Relaxed surfaces of PdAuRe2N4 (Pmm2)

Miller indices refer to the conventional cell with roughly a = 2.8 Å, b = 6.5 Å, c = 4.9 Å. A slab's termination, or an adsorbate's site, needn't be the most stable one. Unless it was free, the lattice is the bulk crystal's, which may come from another functional.

A (010) slab with N6Re4 beyond the crystal's formula (Au2N14Pd2Re8), relaxed in r2SCAN:
26
Lattice="4.9026 0 0 0 5.6877 0 0 0 23.5279" pbc="T T F"
N 2.453 1.422 7.348
N 0.002 2.873 7.352
N 0.002 5.658 7.352
Re 3.278 0.004 8.477
Re 0.827 1.422 8.529
Re 3.278 2.84 8.477
Re 0.79 4.266 8.5
N 2.466 1.422 9.743
N 2.453 4.266 9.687
N 4.892 2.851 9.759
N 4.892 5.68 9.759
Au 2.449 1.422 11.764
Pd 4.888 2.853 11.764
Au 2.445 4.266 11.764
Pd 4.888 5.678 11.764
N 2.466 1.422 13.784
N 4.892 2.851 13.769
N 2.453 4.266 13.841
N 4.892 5.68 13.769
Re 0.827 1.422 14.999
Re 0.79 4.266 15.028
Re 3.278 0.004 15.051
Re 3.278 2.84 15.051
N 2.453 1.422 16.18
N 0.002 2.873 16.176
N 0.002 5.658 16.176

A (010) slab with N4Re2 beyond the crystal's formula (AuN8PdRe4), relaxed in r2SCAN:
14
Lattice="2.8438 0 0 0 4.9026 0 0 0 23.5279" pbc="T T F"
N 1.422 2.452 7.345
N 0 4.901 7.339
Re 1.422 0.814 8.494
Re 0 3.271 8.489
N 1.422 2.454 9.735
N 0 4.9 9.744
Au 1.422 2.447 11.764
Pd 0 4.899 11.764
N 1.422 2.454 13.793
N 0 4.9 13.784
Re 1.422 0.814 15.034
Re 0 3.271 15.039
N 1.422 2.452 16.183
N 0 4.901 16.189

A (010) slab with N6Pd2Re4 beyond the crystal's formula (Au2N14Pd4Re8), relaxed in r2SCAN:
28
Lattice="5.6677 0 0 2.8139 4.9199 0 0 0 27.609" pbc="T T F"
Pd 6.929 2.226 8.513
N 4.093 2.237 9.373
N 2.677 4.679 9.373
N 5.489 4.678 9.376
Re 2.7 1.396 10.528
Re 5.494 1.394 10.53
Re 6.923 3.887 10.528
Re 4.083 3.863 10.577
N 6.931 2.227 11.722
N 4.093 2.218 11.797
N 5.507 4.689 11.787
N 8.328 4.688 11.797
Pd 4.094 2.217 13.804
Au 6.928 2.225 13.804
Au 5.501 4.685 13.804
Pd 8.328 4.689 13.804
N 4.093 2.218 15.812
N 5.507 4.689 15.822
N 8.328 4.688 15.812
N 6.931 2.227 15.887
Re 4.083 3.863 17.032
Re 2.7 1.396 17.081
Re 5.494 1.394 17.079
Re 6.923 3.887 17.081
N 4.093 2.237 18.236
N 2.677 4.679 18.236
N 5.489 4.678 18.233
Pd 6.929 2.226 19.096

A (010) slab with Au2N2Re2 beyond the crystal's formula (Au3N6PdRe4), relaxed in r2SCAN:
14
Lattice="2.8438 0 0 0 4.9026 0 0 0 27.609" pbc="T T F"
Au 1.422 2.456 8.268
N 0 0.013 9.409
Re 0 3.265 10.506
Re 1.422 0.805 10.557
N 1.422 2.454 11.725
N 0 4.87 11.807
Au 1.422 2.454 13.804
Pd 0 4.889 13.804
N 0 4.87 15.802
N 1.422 2.454 15.884
Re 1.422 0.805 17.052
Re 0 3.265 17.103
N 0 0.013 18.2
Au 1.422 2.456 19.341
